Relaxed surfaces of Hf5Ti11O32 (I-4m2)

Miller indices refer to the conventional cell with roughly a = 7.7 Å, c = 19.7 Å. A slab's termination, or an adsorbate's site, needn't be the most stable one. Unless it was free, the lattice is the bulk crystal's, which may come from another functional.

A (101) slab (10 Hf, 64 O and 22 Ti atoms), relaxed in r2SCAN+rVV10 with the first 40 atoms held:
96
Lattice="7.6825 0 0 -3.8412 10.581 0 0 0 28.1903" pbc="T T F"
Ti 1.926 2.5 11.865
Ti 5.757 2.5 11.865
Hf 3.841 7.792 11.86
Ti 0 7.945 11.919
O 3.841 2.848 11.994
O 0 2.857 11.99
O -1.881 8.316 12.064
O 1.881 8.316 12.064
O 1.971 4.341 12.568
O 5.712 4.341 12.568
O 0 9.796 12.641
O 3.841 9.781 12.635
Ti 3.841 4.718 12.716
Hf 0 4.831 12.746
Ti -1.927 10.172 12.787
Ti 1.927 10.172 12.787
O 1.92 1.458 13.515
O 5.763 1.458 13.515
O 3.841 6.556 13.482
O 0 6.83 13.532
O 3.841 4.394 14.658
O 0 4.589 14.734
O -1.929 9.87 14.677
O 1.929 9.87 14.677
Ti 1.926 1.109 15.434
Ti 5.757 1.109 15.434
Ti 3.841 6.245 15.38
Ti 0 6.397 15.439
O -1.934 6.667 15.544
O 1.934 6.667 15.544
O 0 1.456 15.584
O 3.841 1.453 15.574
O 3.841 8.121 16.11
O 0 8.206 16.144
O 1.971 2.94 16.162
O 5.712 2.94 16.162
Ti 3.841 3.318 16.308
Hf -1.941 8.669 16.324
Hf 1.941 8.669 16.324
Hf 0 3.422 16.363
O 1.9 2.317 7.54
O 5.782 2.317 7.54
O 0 7.557 7.516
O 3.841 7.38 7.553
O -1.939 9.571 8.166
O 1.939 9.571 8.166
O 0 4.341 8.298
O 3.841 4.349 8.27
Ti 3.841 9.01 8.309
Ti 1.927 3.853 8.422
Ti 5.755 3.853 8.422
Ti 0 9.112 8.353
O 3.841 0.486 8.876
O 0 0.405 8.953
Hf 1.907 0.953 9.042
Hf 5.776 0.953 9.042
O -1.976 5.831 8.965
O 1.976 5.831 8.965
Ti 3.841 6.194 9.022
Hf 0 6.287 9.078
O 3.841 8.13 9.872
O 1.922 2.931 9.978
O 5.761 2.931 9.978
O 0 8.307 9.973
O 1.932 0.68 11.146
O 5.751 0.68 11.146
O 3.841 5.845 11.073
O 0 6.102 11.139
O 3.841 5.158 17.037
O 1.904 0.026 17.126
O 5.778 0.026 17.126
O 0 5.37 17.15
O 3.841 2.935 18.211
O -1.943 8.335 18.323
O 1.943 8.335 18.323
O 0 3.117 18.351
Hf 3.841 4.964 19.127
O 3.841 0.019 19.17
O 0 0.069 19.223
Ti 0 5.079 19.226
Ti -1.913 10.258 19.152
Ti 1.913 10.258 19.152
O -1.881 5.488 19.259
O 1.881 5.488 19.259
Ti 3.841 2.023 19.766
Ti -1.919 7.449 19.871
Ti 1.919 7.449 19.871
O 1.974 1.484 20.021
O 5.709 1.484 20.021
Hf 0 2.106 19.962
O 0 6.948 20.026
O 3.841 6.918 20.033
O 3.841 3.586 20.623
O -1.917 9.095 20.629
O 1.917 9.095 20.629
O 0 3.956 20.683

A (112) slab (15 Hf, 96 O and 33 Ti atoms), relaxed in r2SCAN+rVV10:
144
Lattice="10.8647 0 0 0 11.2567 0 0 0 31.3568" pbc="T T F"
O 7.048 10.989 7.552
O 7.998 2.793 7.659
O 6.883 5.464 7.713
O 7.948 8.193 7.654
Hf 6.825 1.433 8.557
Ti 6.892 7.01 8.647
Ti 7.979 9.765 8.559
Ti 7.922 4.25 8.707
O 6.814 8.983 9.676
O 9.621 9.793 9.682
O 7.943 0.53 9.777
O 5.137 1.435 9.803
O 6.756 3.379 9.752
O 9.587 4.167 9.83
O 8 6.201 9.777
O 5.221 6.957 9.777
O 0.024 1.585 9.982
O 0.064 7.175 9.962
O 4.026 4.208 10.064
O 3.998 10.03 10.141
Hf 9.581 0.327 10.864
Ti 5.235 3.105 10.919
Hf 9.643 5.97 10.916
Ti 10.682 8.658 10.921
Ti 10.688 3.015 11.018
Ti 4.24 5.776 10.966
Hf 5.328 8.775 10.979
Ti 4.28 0.259 11.095
O 0.084 10.448 11.773
O 0.094 4.83 11.913
O 5.532 4.931 11.87
O 9.429 7.897 11.928
O 4.112 2.14 12.017
O 9.445 2.171 11.983
O 4.066 7.558 11.953
O 5.576 10.666 12.007
O 1.386 2.765 12.233
O 2.712 5.539 12.183
O 1.373 8.312 12.183
O 2.761 0.095 12.256
O 6.763 2.726 12.38
O 8.329 5.745 12.503
O 6.777 8.502 12.487
O 8.252 11.247 12.48
Ti 1.42 4.512 13.204
Ti 2.646 7.295 13.159
Hf 1.399 10.188 13.244
Ti 2.658 1.772 13.283
Hf 6.92 4.574 13.349
Ti 8.02 1.71 13.36
Ti 6.952 10.206 13.434
Ti 8.079 7.444 13.453
O 2.708 3.496 14.214
O 1.406 6.242 14.179
O 2.744 9.005 14.16
O 1.377 0.761 14.285
O 8.235 3.426 14.331
O 6.796 0.737 14.358
O 6.815 6.458 14.364
O 8.202 9.221 14.386
O 0.057 4.155 14.639
O 4.05 6.938 14.636
O 4.052 1.374 14.687
O 9.548 1.382 14.688
O 5.458 4.329 14.73
O 9.527 7.187 14.723
O 0.016 9.912 14.723
O 5.491 9.941 14.698
Ti 9.634 3.135 15.603
Hf 4.088 8.814 15.649
Ti 5.345 0.385 15.678
Ti 10.812 0.385 15.678
Hf 4.088 3.213 15.708
Hf 0.028 6.013 15.678
Ti 5.286 6.013 15.678
Ti 9.634 8.892 15.754
O 0.016 2.115 16.633
O 9.527 4.84 16.634
O 5.458 7.698 16.627
O 5.491 2.086 16.659
O 4.05 5.089 16.721
O 0.057 7.872 16.718
O 9.548 10.645 16.669
O 4.052 10.653 16.67
O 6.796 0.033 16.999
O 8.202 2.806 16.971
O 6.815 5.568 16.993
O 8.235 8.601 17.026
O 1.377 0.009 17.072
O 2.708 8.531 17.143
O 2.744 3.022 17.197
O 1.406 5.785 17.177
Ti 6.952 1.82 17.923
Ti 8.079 4.583 17.904
Hf 6.92 7.452 18.008
Ti 8.02 10.317 17.997
Hf 1.399 1.839 18.112
Ti 2.658 10.255 18.073
Ti 2.646 4.732 18.198
Ti 1.42 7.515 18.153
O 8.252 0.78 18.876
O 6.777 3.524 18.87
O 8.329 6.282 18.854
O 6.763 9.301 18.977
O 2.761 0.675 19.101
O 1.386 9.262 19.124
O 1.373 3.715 19.174
O 2.712 6.488 19.173
O 5.576 1.361 19.35
O 4.112 9.887 19.34
O 9.429 4.13 19.428
O 4.066 4.469 19.403
O 0.094 7.197 19.444
O 9.445 9.856 19.374
O 5.532 7.096 19.487
O 0.084 1.579 19.584
Ti 4.28 0.511 20.262
Ti 10.688 9.012 20.339
Hf 5.328 3.252 20.378
Ti 10.682 3.369 20.435
Hf 9.643 6.057 20.441
Ti 4.24 6.251 20.391
Ti 5.235 8.922 20.437
Hf 9.581 0.443 20.493
O 3.998 1.997 21.216
O 4.026 7.819 21.293
O 0.064 4.852 21.395
O 0.024 10.442 21.375
O 9.587 7.86 21.527
O 7.943 0.24 21.58
O 5.221 5.07 21.58
O 8 5.826 21.58
O 6.756 8.648 21.605
O 5.137 10.592 21.554
O 9.621 2.234 21.674
O 6.814 3.044 21.681
Ti 7.922 7.777 22.65
Ti 6.892 5.017 22.71
Ti 7.979 2.262 22.798
Hf 6.825 10.594 22.8
O 6.883 6.563 23.644
O 7.948 3.834 23.703
O 7.998 9.234 23.698
O 7.048 1.038 23.805

A (001) slab (20 Hf, 128 O and 44 Ti atoms), relaxed in r2SCAN+rVV10 with the first 96 atoms held:
192
Lattice="10.8647 0 0 0 10.8647 0 0 0 33.4313" pbc="T T F"
O 1.358 1.358 12.621
O 6.796 1.364 12.614
O 4.075 4.075 12.621
O 9.501 4.069 12.614
O 1.364 6.796 12.614
O 6.79 6.79 12.621
O 4.069 9.501 12.614
O 9.507 9.507 12.621
Ti 2.716 0.007 12.992
Ti 0.007 2.716 12.992
Ti 5.425 2.716 12.992
Ti 2.716 5.425 12.992
Ti 8.149 5.44 12.992
Ti 5.44 8.149 12.992
Ti 10.857 8.149 12.992
Ti 8.149 10.857 12.992
O 4.075 1.358 13.363
O 9.501 1.364 13.37
O 1.358 4.075 13.363
O 6.796 4.069 13.37
O 4.069 6.796 13.37
O 9.507 6.79 13.363
O 1.364 9.501 13.37
O 6.79 9.507 13.363
O 2.758 0.03 14.963
O 5.403 2.675 14.963
O 0.03 2.758 14.963
O 2.675 5.403 14.963
O 8.19 5.462 14.963
O 10.835 8.107 14.963
O 5.462 8.19 14.963
O 8.107 10.835 14.963
Ti 4.079 1.354 15.368
Ti 1.354 4.079 15.368
Ti 9.511 6.786 15.368
Ti 6.786 9.511 15.368
Hf 9.492 1.373 15.484
Hf 6.805 4.06 15.484
Hf 4.06 6.805 15.484
Hf 1.373 9.492 15.484
O 5.432 0 15.787
O 2.716 2.716 15.771
O 0 5.432 15.787
O 8.149 8.149 15.771
O 0 0 15.98
O 5.432 5.432 15.98
O 8.149 2.716 16.072
O 2.716 8.149 16.072
O 4.046 1.386 17.359
O 1.386 4.046 17.359
O 9.479 6.818 17.359
O 6.818 9.479 17.359
O 9.497 1.368 17.632
O 6.8 4.065 17.632
O 4.065 6.8 17.632
O 1.368 9.497 17.632
Ti 2.716 2.716 17.757
Ti 8.149 8.149 17.757
Ti 0 0 17.921
Hf 5.432 0 17.921
Hf 0 5.432 17.921
Ti 5.432 5.432 17.921
Ti 8.149 2.716 18.086
Ti 2.716 8.149 18.086
O 1.368 1.368 18.211
O 4.065 4.065 18.211
O 6.8 6.8 18.211
O 9.497 9.497 18.211
O 6.818 1.386 18.484
O 9.479 4.046 18.484
O 1.386 6.818 18.484
O 4.046 9.479 18.484
O 2.716 2.716 19.771
O 8.149 8.149 19.771
O 0 0 19.863
O 5.432 5.432 19.863
O 5.432 0 20.056
O 8.149 2.716 20.072
O 0 5.432 20.056
O 2.716 8.149 20.072
Hf 1.373 1.373 20.359
Hf 4.06 4.06 20.359
Hf 6.805 6.805 20.359
Hf 9.492 9.492 20.359
Ti 6.786 1.354 20.475
Ti 9.511 4.079 20.475
Ti 1.354 6.786 20.475
Ti 4.079 9.511 20.475
O 8.107 0.03 20.88
O 5.462 2.675 20.88
O 10.835 2.758 20.88
O 8.19 5.403 20.88
O 2.675 5.462 20.88
O 0.03 8.107 20.88
O 5.403 8.19 20.88
O 2.758 10.835 20.88
O 8.511 7.786 6.819
O 6.464 9.833 7.369
O 9.398 1.549 7.547
O 3.884 6.899 7.547
O 3.977 1.456 7.598
O 1.565 3.868 7.55
O 6.831 4.164 7.553
O 1.268 9.467 7.553
Ti 8.091 2.771 8.011
Ti 2.661 8.206 8.011
Ti 7.751 8.546 8.04
Hf 10.798 0.011 8.125
Ti 5.313 0.119 8.065
Hf 5.421 5.499 8.125
Ti 0.403 5.03 8.156
Ti 2.821 2.611 8.338
O 6.685 1.505 8.388
O 9.56 4.282 8.351
O 1.151 6.737 8.351
O 3.928 9.612 8.388
O 1.34 1.408 8.66
O 4.024 4.092 8.66
O 6.603 7.045 8.67
O 9.252 9.694 8.67
O 8.183 2.756 9.92
O 2.676 8.114 9.92
O 0.404 5.029 10.04
O 5.46 10.837 9.971
O 2.764 2.669 10.246
O 5.511 5.386 10.166
O 0.046 10.786 10.166
O 8.098 8.199 10.264
Hf 6.809 1.384 10.498
Hf 9.528 4.099 10.506
Hf 1.333 6.769 10.506
Hf 4.048 9.488 10.498
Ti 1.318 1.317 10.618
Ti 4.115 4.114 10.618
Ti 6.835 6.866 10.588
Ti 9.432 9.462 10.588
O 2.672 0.013 11.029
O 8.203 0.009 11.033
O 10.816 2.581 11.034
O 5.419 2.76 11.029
O 2.851 5.481 11.034
O 8.211 5.547 10.998
O 5.423 8.094 11.033
O 10.75 8.086 10.998
O 1.382 1.398 22.472
O 6.776 1.354 22.476
O 4.034 4.051 22.472
O 9.511 4.089 22.476
O 1.344 6.787 22.476
O 6.814 6.831 22.473
O 4.078 9.521 22.476
O 9.466 9.483 22.473
Ti 0.038 2.699 22.861
Ti 5.459 2.67 22.859
Ti 2.734 5.394 22.861
Ti 8.195 5.406 22.859
Ti 0.027 8.102 22.859
Ti 5.471 8.131 22.861
Ti 2.762 10.838 22.859
Ti 8.166 10.826 22.861
O 9.442 1.423 23.191
O 6.709 4.156 23.187
O 4.01 6.855 23.191
O 1.276 9.588 23.187
O 4.067 1.365 23.273
O 1.332 4.1 23.277
O 9.5 6.797 23.273
O 6.765 9.532 23.277
O 0.041 2.614 24.807
O 5.542 2.67 24.804
O 8.195 5.323 24.804
O 2.819 5.391 24.807
O 5.474 8.046 24.807
O 0.109 8.102 24.804
O 2.763 10.755 24.804
O 8.251 10.823 24.807
Ti 9.398 1.467 25.112
Ti 6.679 4.186 25.108
Ti 3.965 6.899 25.112
Ti 1.247 9.618 25.108
Hf 4.114 1.319 25.347
Hf 1.395 4.037 25.35
Hf 9.546 6.751 25.347
Hf 6.827 9.47 25.35
O 8.231 2.633 25.641
O 5.515 5.35 25.647
O 2.799 8.066 25.641
O 0.083 10.782 25.647
O 2.764 2.668 25.987
O 0.046 5.386 25.995
O 8.196 8.101 25.987
O 5.479 10.818 25.995

A (100) slab (15 Hf, 96 O and 33 Ti atoms), relaxed in r2SCAN+rVV10:
144
Lattice="7.6825 0 0 0 19.7182 0 0 0 26.6242" pbc="T T F"
O 1.978 7.028 7.189
O 5.705 7.028 7.189
O 1.884 3.229 7.435
O 5.799 3.229 7.435
O 3.841 5.35 7.521
O 0 5.419 7.497
Hf 0 7.563 7.482
O 3.841 9.205 7.477
O 0 9.564 7.538
Ti 1.926 4.973 7.73
Ti 5.757 4.973 7.73
Ti 3.841 7.42 7.657
O 3.841 12.029 9.228
O 0 12.056 9.23
O 1.905 0.28 9.255
O 5.778 0.28 9.255
O 3.841 1.929 9.312
Hf 1.907 2.459 9.323
Hf 5.776 2.459 9.323
Ti 0 10.026 9.293
O 0 1.888 9.414
O 0 7.868 9.371
Hf 3.841 9.871 9.372
O 3.841 17.867 9.427
O 1.912 4.634 9.514
O 5.77 4.634 9.514
O 3.841 7.651 9.464
O 1.878 10.406 9.469
O 5.805 10.406 9.469
O 1.914 14.268 9.534
O 5.768 14.268 9.534
O 0 17.71 9.544
Ti 1.919 12.462 9.571
Ti 5.763 12.462 9.571
Ti 0 19.516 9.583
Ti 3.841 19.629 9.595
Hf 0 7.419 11.34
O 1.932 12.67 11.349
O 5.751 12.67 11.349
Ti 1.913 14.758 11.349
Ti 5.769 14.758 11.349
Ti 0 17.153 11.349
Hf 3.841 17.246 11.341
O 1.941 2.934 11.393
O 5.742 2.934 11.393
Ti 1.923 4.903 11.446
Ti 5.76 4.903 11.446
O 0 5.268 11.427
O 3.841 5.275 11.443
O 1.974 6.88 11.377
O 5.708 6.88 11.377
Ti 3.841 7.3 11.419
O 3.841 9.258 11.397
O 0 9.482 11.364
O 3.841 15.146 11.393
O 0 15.159 11.392
O 1.871 16.731 11.4
O 5.811 16.731 11.4
O 0 19.3 11.359
O 3.841 19.466 11.402
Hf 0 0.031 13.312
Ti 3.841 0.137 13.312
O 1.974 0.55 13.312
O 5.708 0.55 13.312
O 3.841 2.14 13.312
O 0 2.158 13.312
Ti 1.926 2.54 13.312
Ti 5.756 2.54 13.312
O 1.919 4.515 13.312
O 5.764 4.515 13.312
O 3.841 7.665 13.312
O 0 7.818 13.312
Ti 3.841 9.655 13.312
Ti 0 9.753 13.312
O 1.941 10.063 13.312
O 5.742 10.063 13.312
O 3.841 11.645 13.312
O 0 11.714 13.312
Hf 1.931 12.206 13.312
Hf 5.752 12.206 13.312
O 1.922 14.294 13.312
O 5.761 14.294 13.312
O 0 17.663 13.312
O 3.841 17.877 13.312
O 1.941 2.934 15.232
O 5.742 2.934 15.232
Ti 1.923 4.903 15.179
Ti 5.76 4.903 15.179
O 0 5.268 15.198
O 3.841 5.275 15.182
O 1.974 6.88 15.247
O 5.708 6.88 15.247
Ti 3.841 7.3 15.205
O 3.841 9.258 15.227
O 3.841 15.146 15.232
O 0 15.159 15.232
O 1.871 16.731 15.224
O 5.811 16.731 15.224
O 3.841 19.466 15.222
Hf 0 7.419 15.285
O 0 9.482 15.261
O 1.932 12.67 15.275
O 5.751 12.67 15.275
Ti 1.913 14.758 15.275
Ti 5.769 14.758 15.275
Ti 0 17.153 15.276
Hf 3.841 17.246 15.283
O 0 19.3 15.266
Ti 0 19.516 17.041
Ti 3.841 19.629 17.029
O 1.912 4.634 17.11
O 5.77 4.634 17.11
Ti 1.919 12.462 17.053
Ti 5.763 12.462 17.053
O 1.914 14.268 17.09
O 5.768 14.268 17.09
O 0 17.71 17.08
O 0 1.888 17.211
O 3.841 7.651 17.16
O 1.878 10.406 17.155
O 5.805 10.406 17.155
O 3.841 17.867 17.197
O 3.841 1.929 17.312
Hf 1.907 2.459 17.301
Hf 5.776 2.459 17.301
O 0 7.868 17.254
Hf 3.841 9.871 17.253
Ti 0 10.026 17.331
O 1.905 0.28 17.37
O 5.778 0.28 17.37
O 3.841 12.029 17.396
O 0 12.056 17.395
Ti 1.926 4.973 18.894
Ti 5.757 4.973 18.894
Ti 3.841 7.42 18.967
O 3.841 5.35 19.103
O 0 5.419 19.127
Hf 0 7.563 19.143
O 3.841 9.205 19.147
O 0 9.564 19.086
O 1.884 3.229 19.189
O 5.799 3.229 19.189
O 1.978 7.028 19.435
O 5.705 7.028 19.435
